Relaxed structures from a DFT study of As on Sb's site at the intrinsic stacking fault on (111) in InSb (F-43m)

They can include metastable forms, forms that only their symmetry keeps from distorting, and reference structures, such as a clean host or a free molecule. Many lattices were held, and may come from another functional. Learned potentials proposed many of the starting structures, and made any amorphous part.

A periodic cell with the fault and a point defect at one site (1 As, 60 In and 59 Sb atoms), relaxed in r2SCAN:
120
Lattice="13.928 -8.0413 0 0 16.0826 0 0 0 18.9736" pbc="T T T"
In 11.614 -4.025 0.002
In 4.645 -0.001 0.001
In 2.321 4.023 0
In 6.956 4.016 0.003
In 13.926 8.041 0
In 2.321 12.071 0.003
Sb 13.926 -8.042 2.842
Sb 6.965 -4.021 2.826
Sb 11.619 -4.028 2.847
Sb 4.643 0 2.843
Sb 9.286 -0.001 2.826
Sb 2.321 4.022 2.842
Sb 6.95 4.014 2.848
Sb 11.604 4.02 2.826
Sb 0 8.043 2.826
Sb 4.642 8.043 2.826
Sb 9.283 8.041 2.826
Sb 2.32 12.078 2.848
In 9.287 -5.362 3.775
In 2.321 -1.322 3.809
In 6.968 -1.342 3.776
In 11.609 -1.34 3.775
In 0.014 2.672 3.808
In 4.628 2.673 3.809
In 9.284 2.679 3.775
In 2.321 6.706 3.776
In 6.961 6.702 3.775
In 11.602 6.699 3.776
In -0.001 10.724 3.776
In 4.643 10.724 3.776
Sb 6.967 -1.342 6.618
Sb 11.61 -1.339 6.62
Sb 9.284 2.678 6.62
Sb 13.924 2.682 6.621
Sb 2.32 6.705 6.618
Sb 6.96 6.703 6.62
Sb 11.603 6.7 6.618
Sb 4.644 10.725 6.621
Sb 9.285 10.719 6.62
Sb 2.32 -1.317 6.662
Sb 0.02 2.668 6.661
Sb 4.621 2.669 6.662
In 4.645 -2.677 7.573
In 9.289 -2.682 7.567
In 6.963 1.338 7.572
In 11.605 1.34 7.576
In 0.003 5.362 7.573
In 4.639 5.363 7.572
In 9.282 5.36 7.567
In 13.924 5.362 7.573
In 2.321 9.386 7.567
In 6.963 9.382 7.576
In 11.606 9.379 7.572
In 2.32 1.34 7.718
Sb 11.648 -6.705 10.426
Sb 9.292 -2.685 10.422
Sb 4.624 -2.642 10.427
As 2.322 1.339 10.432
Sb 6.921 1.337 10.426
Sb 11.604 1.34 10.432
Sb 0.024 5.325 10.426
Sb 4.618 5.327 10.425
Sb 9.275 5.357 10.422
Sb 2.319 9.39 10.422
Sb 6.962 9.384 10.433
Sb 0.017 13.44 10.426
In 2.319 -1.208 11.333
In 0.114 2.613 11.331
In 4.527 2.616 11.332
In 9.31 -5.369 11.374
In 11.625 -1.359 11.373
In 6.969 -1.344 11.373
In 9.258 2.673 11.374
In 2.32 6.708 11.372
In 6.943 6.685 11.374
In 11.598 6.696 11.372
In 0.003 10.747 11.374
In 4.634 10.747 11.374
Sb 9.292 -5.364 14.229
Sb 2.321 -1.314 14.2
Sb 6.971 -1.344 14.229
Sb 11.613 -1.344 14.229
Sb 0.024 2.666 14.199
Sb 4.62 2.668 14.199
Sb 9.278 2.678 14.229
Sb 2.321 6.709 14.229
Sb 6.958 6.698 14.229
Sb 11.6 6.698 14.228
Sb 0 10.728 14.229
Sb 4.642 10.73 14.23
In 11.622 -6.7 15.162
In 4.636 -2.667 15.163
In 9.293 -2.683 15.179
In 2.323 1.341 15.205
In 6.95 1.341 15.163
In 11.606 1.341 15.17
In 0.007 5.348 15.162
In 4.636 5.349 15.162
In 9.279 5.359 15.179
In 2.322 9.39 15.179
In 6.964 9.382 15.17
In 0.007 13.414 15.162
Sb 11.612 -6.7 18.011
Sb 4.637 -2.675 18.012
Sb 9.291 -2.684 18.024
Sb 2.321 1.34 18.042
Sb 6.957 1.342 18.012
Sb 11.606 1.34 18.014
Sb 0.001 5.354 18.011
Sb 4.64 5.355 18.011
Sb 9.278 5.357 18.024
Sb 2.321 9.389 18.024
Sb 6.963 9.382 18.014
Sb 0.004 13.407 18.011
In 6.961 -4.018 18.957
In 9.282 0.002 18.957
In 11.609 4.023 18.957
In 0 8.038 18.957
In 4.642 8.039 18.957
In 9.288 8.043 18.956

A periodic cell with the fault and a point defect at one site (1 As, 60 In and 59 Sb atoms), relaxed in r2SCAN:
120
Lattice="13.928 -8.0413 0 0 16.0826 0 0 0 18.9736" pbc="T T T"
Sb 6.962 -4.019 2.836
Sb 11.607 -4.021 2.835
Sb 0.008 0.005 2.812
Sb 4.641 0 2.834
Sb 9.275 0.005 2.814
Sb 2.32 4.02 2.833
Sb 6.963 4.021 2.833
Sb 11.604 4.02 2.835
Sb 0 8.04 2.835
Sb 4.642 8.031 2.812
Sb 9.283 8.041 2.834
Sb 2.32 12.063 2.834
In 9.284 -5.361 3.779
In 2.32 -1.336 3.782
In 6.964 -1.335 3.783
In 11.598 -1.335 3.768
In 0.002 2.678 3.782
In 4.642 2.681 3.777
In 9.282 2.678 3.782
In 2.325 6.7 3.782
In 6.959 6.7 3.782
In 11.614 6.706 3.767
In -0.001 10.722 3.778
In 4.642 10.712 3.767
Sb 9.284 -5.36 6.623
Sb 2.32 -1.331 6.629
Sb 6.962 -1.331 6.63
Sb 11.601 -1.337 6.614
Sb 0.007 2.676 6.629
Sb 4.642 2.681 6.622
Sb 9.275 2.677 6.63
Sb 2.327 6.696 6.629
Sb 6.955 6.696 6.629
Sb 11.611 6.704 6.613
Sb -0.001 10.721 6.622
Sb 4.642 10.717 6.614
In 11.607 -6.7 7.572
In 9.283 -2.678 7.573
In 13.924 -2.679 7.565
In 2.333 1.348 7.6
In 6.951 1.347 7.602
In 11.603 1.342 7.572
In 4.641 5.347 7.601
In 9.289 5.364 7.564
In 2.321 9.38 7.572
In 6.963 9.379 7.572
In 0.001 13.403 7.572
In 4.641 13.399 7.565
Sb 11.607 -6.699 10.427
Sb 9.282 -2.68 10.428
Sb 13.924 -2.678 10.42
Sb 11.605 1.341 10.428
Sb 9.287 5.362 10.419
Sb 2.319 9.379 10.427
Sb 6.963 9.38 10.427
Sb 0.001 13.404 10.427
Sb 4.642 13.398 10.42
Sb 2.34 1.351 10.464
Sb 6.942 1.353 10.466
Sb 4.642 5.337 10.465
In 2.324 -1.343 11.379
In 6.959 -1.341 11.379
In 11.603 -1.34 11.378
In -0.001 2.685 11.379
In 9.284 2.684 11.379
In 13.926 2.682 11.381
In 2.317 6.698 11.379
In 6.966 6.699 11.379
In 11.606 6.701 11.377
In 4.64 10.719 11.377
In 9.284 10.721 11.381
In 4.639 2.68 11.518
Sb 9.284 -5.36 14.237
Sb 2.345 -1.304 14.233
Sb 6.94 -1.307 14.233
Sb 11.599 -1.335 14.233
Sb 0.041 2.684 14.232
As 4.644 2.68 14.233
Sb 9.244 2.685 14.232
Sb 2.338 6.664 14.232
Sb 6.946 6.663 14.232
Sb 11.614 6.706 14.232
Sb 0 10.723 14.237
Sb 4.642 10.714 14.233
In 2.436 1.408 15.13
In 6.851 1.405 15.13
In 4.642 5.23 15.129
In 11.629 -6.691 15.175
In 9.267 -2.664 15.176
In 13.922 -2.678 15.176
In 11.584 1.351 15.175
In 9.291 5.365 15.176
In 2.326 9.357 15.175
In 6.96 9.357 15.175
In 0.02 13.419 15.175
In 4.641 13.397 15.176
Sb 11.608 -6.698 18.019
Sb 4.642 -2.679 18.021
Sb 9.281 -2.68 18.02
Sb 11.603 1.343 18.019
Sb 2.343 1.353 17.985
Sb 6.941 1.353 17.984
Sb 4.642 5.335 17.984
Sb 0.001 5.36 18.021
Sb 9.283 5.36 18.02
Sb 2.319 9.378 18.019
Sb 6.964 9.378 18.019
Sb 0.003 13.403 18.019
In 0.016 0.011 18.938
In 9.268 0.01 18.939
In 4.641 8.022 18.938
In 11.607 -4.017 18.966
In 4.643 0.004 18.966
In 13.925 -0.002 18.967
In 2.325 4.019 18.966
In 6.959 4.019 18.966
In 11.606 4.024 18.966
In 9.287 8.04 18.966
In 2.323 12.062 18.966
In 6.961 12.061 18.967

A periodic cell with the fault and a point defect at one site (1 As, 60 In and 59 Sb atoms), relaxed in r2SCAN:
120
Lattice="13.928 -8.0413 0 0 16.0826 0 0 0 18.9736" pbc="T T T"
In 4.642 0.016 0.022
In 2.335 4.013 0.021
In 6.949 4.013 0.021
Sb 6.964 -4.021 2.832
Sb 11.605 -4.021 2.832
Sb 0.002 0.002 2.835
Sb 9.282 0.002 2.835
Sb 11.607 4.021 2.833
Sb -0.001 8.043 2.832
Sb 4.642 8.038 2.835
Sb 9.285 8.042 2.832
Sb 2.321 12.062 2.833
Sb 4.643 0.026 2.872
Sb 2.342 4.009 2.87
Sb 6.942 4.008 2.871
In 9.285 -5.361 3.782
In 2.325 -1.341 3.779
In 6.96 -1.342 3.779
In 11.605 -1.339 3.774
In 0 2.685 3.779
In 9.285 2.684 3.779
In 2.318 6.7 3.779
In 6.968 6.7 3.779
In 11.609 6.703 3.774
In 0 10.723 3.783
In 4.642 10.719 3.774
In 4.642 2.682 3.923
Sb 9.284 -5.361 6.628
Sb 2.341 -1.303 6.621
Sb 6.944 -1.304 6.621
Sb 11.6 -1.337 6.617
Sb 0.04 2.68 6.62
As 4.644 2.68 6.625
Sb 9.245 2.681 6.621
Sb 2.341 6.667 6.62
Sb 6.943 6.666 6.621
Sb 11.612 6.705 6.618
Sb 0 10.723 6.628
Sb 4.642 10.717 6.617
In 2.436 1.408 7.526
In 6.851 1.407 7.526
In 4.642 5.229 7.524
In 11.63 -6.694 7.569
In 9.269 -2.663 7.569
In 13.925 -2.678 7.56
In 11.584 1.346 7.569
In 9.289 5.364 7.561
In 2.329 9.359 7.569
In 6.957 9.358 7.569
In 0.017 13.42 7.569
In 4.642 13.4 7.561
Sb 11.611 -6.7 10.424
Sb 9.28 -2.677 10.424
Sb 13.924 -2.678 10.416
Sb 11.601 1.341 10.425
Sb 2.344 1.354 10.393
Sb 6.941 1.353 10.393
Sb 4.642 5.334 10.391
Sb 9.287 5.362 10.417
Sb 2.321 9.376 10.424
Sb 6.961 9.376 10.424
Sb 0.003 13.408 10.425
Sb 4.642 13.399 10.417
In 2.327 -1.328 11.361
In 6.957 -1.328 11.361
In 11.604 -1.341 11.378
In 0.013 2.68 11.36
In 4.642 2.68 11.404
In 9.271 2.678 11.361
In 2.328 6.689 11.36
In 6.954 6.689 11.36
In 11.605 6.701 11.379
In -0.001 10.723 11.372
In 4.64 10.721 11.378
In 9.284 10.721 11.371
Sb 9.285 -5.36 14.227
Sb 2.321 -1.333 14.221
Sb 6.964 -1.334 14.221
Sb 11.614 -1.344 14.235
Sb 0.006 2.677 14.22
Sb 9.279 2.678 14.222
Sb 2.326 6.699 14.22
Sb 6.958 6.698 14.221
Sb 11.6 6.698 14.235
Sb 0 10.722 14.227
Sb 4.643 10.731 14.235
Sb 4.643 2.681 14.251
In 11.608 -6.7 15.172
In 4.642 -2.667 15.182
In 9.285 -2.678 15.172
In 2.321 1.341 15.187
In 6.966 1.339 15.187
In 11.604 1.341 15.172
In 0.011 5.354 15.181
In 4.642 5.364 15.186
In 9.275 5.356 15.182
In 2.323 9.381 15.172
In 6.963 9.379 15.172
In 0.001 13.404 15.172
Sb 11.606 -6.702 18.017
Sb 4.642 -2.665 18.032
Sb 9.285 -2.68 18.017
Sb 2.32 1.34 18.031
Sb 6.964 1.34 18.031
Sb 11.606 1.34 18.017
Sb 0.012 5.354 18.031
Sb 4.642 5.362 18.03
Sb 9.271 5.353 18.032
Sb 2.322 9.382 18.017
Sb 6.963 9.382 18.016
Sb -0.001 13.403 18.017
In 6.964 -4.019 18.964
In 11.608 -4.021 18.963
In 9.288 -0.001 18.969
In 11.605 4.021 18.964
In 0.001 8.04 18.963
In 4.643 8.045 18.969
In 9.284 8.04 18.963
In 13.925 8.04 18.969
In 2.321 12.064 18.964

A periodic cell with the fault and a point defect at one site (1 As, 60 In and 59 Sb atoms), relaxed in r2SCAN:
120
Lattice="13.928 -8.0413 0 0 16.0826 0 0 0 18.9736" pbc="T T T"
Sb 11.608 -4.022 2.83
Sb 0.02 0.012 2.796
Sb 4.62 0.013 2.796
Sb 9.281 0.002 2.832
Sb 13.926 -0.004 2.832
Sb 2.32 3.996 2.796
Sb 6.961 4.02 2.83
Sb 11.609 4.021 2.832
Sb 4.642 8.037 2.832
Sb 9.287 8.044 2.832
Sb 2.32 12.064 2.829
Sb 6.959 12.063 2.832
In 9.286 -5.357 3.777
In 2.32 -1.336 3.775
In 6.945 -1.33 3.754
In 11.603 -1.343 3.777
In 0.003 2.678 3.776
In 4.638 2.679 3.776
In 9.283 2.683 3.777
In 2.32 6.681 3.754
In 6.965 6.699 3.777
In 11.623 6.711 3.754
In 0.003 10.722 3.777
In 4.638 10.721 3.777
Sb 9.285 -5.36 6.622
Sb 2.319 -1.34 6.619
Sb 6.952 -1.335 6.606
Sb 11.606 -1.341 6.622
Sb -0.001 2.68 6.619
Sb 4.641 2.681 6.619
Sb 9.282 2.681 6.622
Sb 2.32 6.689 6.606
Sb 6.963 6.699 6.622
Sb 11.616 6.707 6.606
Sb -0.001 10.722 6.622
Sb 4.641 10.723 6.621
In 11.608 -6.7 7.576
In 4.638 -2.678 7.576
In 9.276 -2.675 7.561
In 2.321 1.341 7.567
In 6.96 1.341 7.576
In 11.605 1.341 7.57
In 0 5.357 7.577
In 4.641 5.358 7.577
In 9.293 5.366 7.562
In 2.321 9.372 7.561
In 6.963 9.381 7.569
In 0.002 13.403 7.576
Sb 11.614 -6.698 10.435
Sb 4.634 -2.676 10.434
Sb 9.28 -2.679 10.419
Sb 2.32 1.34 10.423
Sb 6.955 1.344 10.435
Sb 11.606 1.339 10.425
Sb -0.001 5.353 10.435
Sb 4.641 5.353 10.435
Sb 9.287 5.362 10.42
Sb 2.319 9.377 10.419
Sb 6.963 9.382 10.425
Sb 0.005 13.407 10.434
In 9.285 -5.36 11.375
In 2.32 -1.326 11.403
In 6.961 -1.34 11.381
In 11.602 -1.343 11.376
In 0.011 2.673 11.404
In 4.628 2.673 11.404
In 9.283 2.681 11.375
In 2.32 6.699 11.381
In 6.964 6.7 11.375
In 11.605 6.7 11.381
In 0 10.722 11.375
In 4.638 10.72 11.375
Sb 9.284 -5.359 14.232
Sb 6.96 -1.338 14.235
Sb 11.605 -1.34 14.232
Sb 9.285 2.683 14.232
Sb 2.321 6.697 14.236
Sb 6.966 6.7 14.232
Sb 11.611 6.704 14.235
Sb 0 10.72 14.232
Sb 4.641 10.721 14.231
Sb 2.32 -1.315 14.266
Sb 0.021 2.668 14.267
Sb 4.621 2.668 14.267
In 11.606 -6.695 15.18
In 9.282 -2.678 15.178
In 13.924 -2.683 15.18
In 6.964 1.345 15.18
In 11.605 1.341 15.181
In 4.646 5.359 15.18
In 9.29 5.364 15.178
In 2.322 9.378 15.178
In 6.963 9.381 15.181
In 0.004 13.399 15.18
In 4.638 13.401 15.18
In 2.321 1.34 15.317
Sb 11.645 -6.701 18.022
Sb 9.279 -2.678 18.022
Sb 4.621 -2.647 18.021
As 2.321 1.34 18.019
Sb 6.924 1.341 18.022
Sb 11.606 1.34 18.026
Sb 0.018 5.326 18.022
Sb 4.623 5.327 18.022
Sb 9.29 5.364 18.022
Sb 2.32 9.375 18.022
Sb 6.963 9.381 18.026
Sb 0.019 13.436 18.021
In 0.113 0.066 18.917
In 4.529 0.065 18.917
In 2.321 3.89 18.917
In 6.945 -4.005 18.965
In 11.604 -4.019 18.961
In 9.263 0.007 18.965
In 6.966 4.022 18.962
In 11.624 4.036 18.965
In 0.004 8.018 18.965
In 4.638 8.019 18.965
In 9.307 8.049 18.965
In 2.32 12.059 18.961

A periodic cell with the fault and a point defect at one site (1 As, 60 In and 59 Sb atoms), relaxed in r2SCAN:
120
Lattice="13.928 -8.0413 0 0 16.0826 0 0 0 18.9736" pbc="T T T"
In -0.001 0.001 0.135
Sb 11.625 -4.055 2.832
Sb 6.957 -4.017 2.832
As 0 0 2.835
Sb 4.601 0.001 2.833
Sb 9.285 0.001 2.838
Sb 2.3 3.985 2.833
Sb 6.969 4.024 2.832
Sb 11.627 4.056 2.833
Sb -0.001 8.035 2.832
Sb 4.642 8.041 2.838
Sb 9.324 8.042 2.832
Sb 2.3 12.097 2.833
In 13.926 -5.492 3.73
In 2.207 -1.275 3.731
In 11.72 6.768 3.729
In 9.282 -5.359 3.77
In 11.611 -1.363 3.776
In 6.941 -1.331 3.775
In 4.644 2.682 3.771
In 9.303 2.697 3.776
In 2.316 6.678 3.775
In 6.987 6.709 3.776
In 0 10.72 3.771
In 4.624 10.738 3.776
Sb 9.287 -5.362 6.615
Sb 2.299 -1.327 6.586
Sb 6.96 -1.337 6.619
Sb 11.604 -1.343 6.62
Sb -0.001 2.656 6.585
Sb 4.639 2.679 6.616
Sb 9.288 2.682 6.619
Sb 2.321 6.697 6.619
Sb 6.965 6.704 6.62
Sb 11.627 6.714 6.584
Sb 0 10.725 6.616
Sb 4.638 10.723 6.62
In 4.626 -2.67 7.545
In -0.001 5.342 7.545
In 9.302 5.371 7.545
In 11.609 -6.703 7.571
In 9.282 -2.684 7.569
In 2.317 1.339 7.571
In 6.962 1.345 7.57
In 11.611 1.341 7.57
In 4.644 5.357 7.57
In 13.926 5.366 7.571
In 2.316 9.381 7.57
In 6.966 9.387 7.569
Sb 11.607 -6.702 10.425
Sb 4.633 -2.675 10.408
Sb 9.281 -2.683 10.426
Sb 2.319 1.339 10.426
Sb 6.961 1.345 10.426
Sb 11.61 1.34 10.426
Sb -0.001 5.351 10.407
Sb 4.644 5.357 10.426
Sb 9.293 5.366 10.407
Sb 2.316 9.381 10.426
Sb 6.964 9.386 10.426
Sb -0.001 13.404 10.426
In 9.288 -5.363 11.387
In 13.926 -5.363 11.381
In 2.318 -1.339 11.381
In 6.957 -1.34 11.37
In 11.607 -1.345 11.369
In 4.636 2.677 11.388
In 9.287 2.685 11.369
In 2.317 6.696 11.37
In 6.968 6.701 11.369
In 11.607 6.702 11.381
In -0.001 10.727 11.388
In 4.638 10.726 11.37
Sb 9.297 -5.367 14.246
Sb 2.321 -1.339 14.238
Sb 6.963 -1.342 14.227
Sb 11.609 -1.339 14.227
Sb 0 2.681 14.237
Sb 4.63 2.674 14.248
Sb 9.283 2.683 14.226
Sb 2.319 6.703 14.226
Sb 6.964 6.699 14.226
Sb 11.607 6.702 14.237
Sb 0 10.737 14.247
Sb 4.645 10.724 14.227
In 11.621 -6.708 15.206
In 4.643 -2.68 15.181
In 9.288 -2.679 15.176
In 2.307 1.333 15.206
In 6.963 1.339 15.176
In 11.605 1.343 15.175
In 0 5.363 15.181
In 4.64 5.362 15.176
In 9.285 5.362 15.181
In 2.323 9.384 15.176
In 6.965 9.38 15.175
In 0 13.419 15.207
Sb 4.639 -2.678 18.024
Sb 9.283 -2.678 18.02
Sb 6.964 1.341 18.021
Sb 11.605 1.34 18.02
Sb -0.001 5.358 18.023
Sb 4.642 5.362 18.02
Sb 9.288 5.363 18.023
Sb 2.322 9.38 18.021
Sb 6.962 9.382 18.02
Sb 11.628 -6.713 18.058
Sb 2.299 1.328 18.059
Sb 0 13.428 18.059
In 6.961 -4.019 18.964
In 11.602 -4.022 18.967
In 4.642 0.005 18.968
In 9.285 0.001 18.97
In 2.325 4.019 18.968
In 6.966 4.023 18.964
In 11.61 4.019 18.967
In -0.001 8.039 18.964
In 4.643 8.042 18.971
In 9.285 8.046 18.967
In 2.317 12.06 18.967
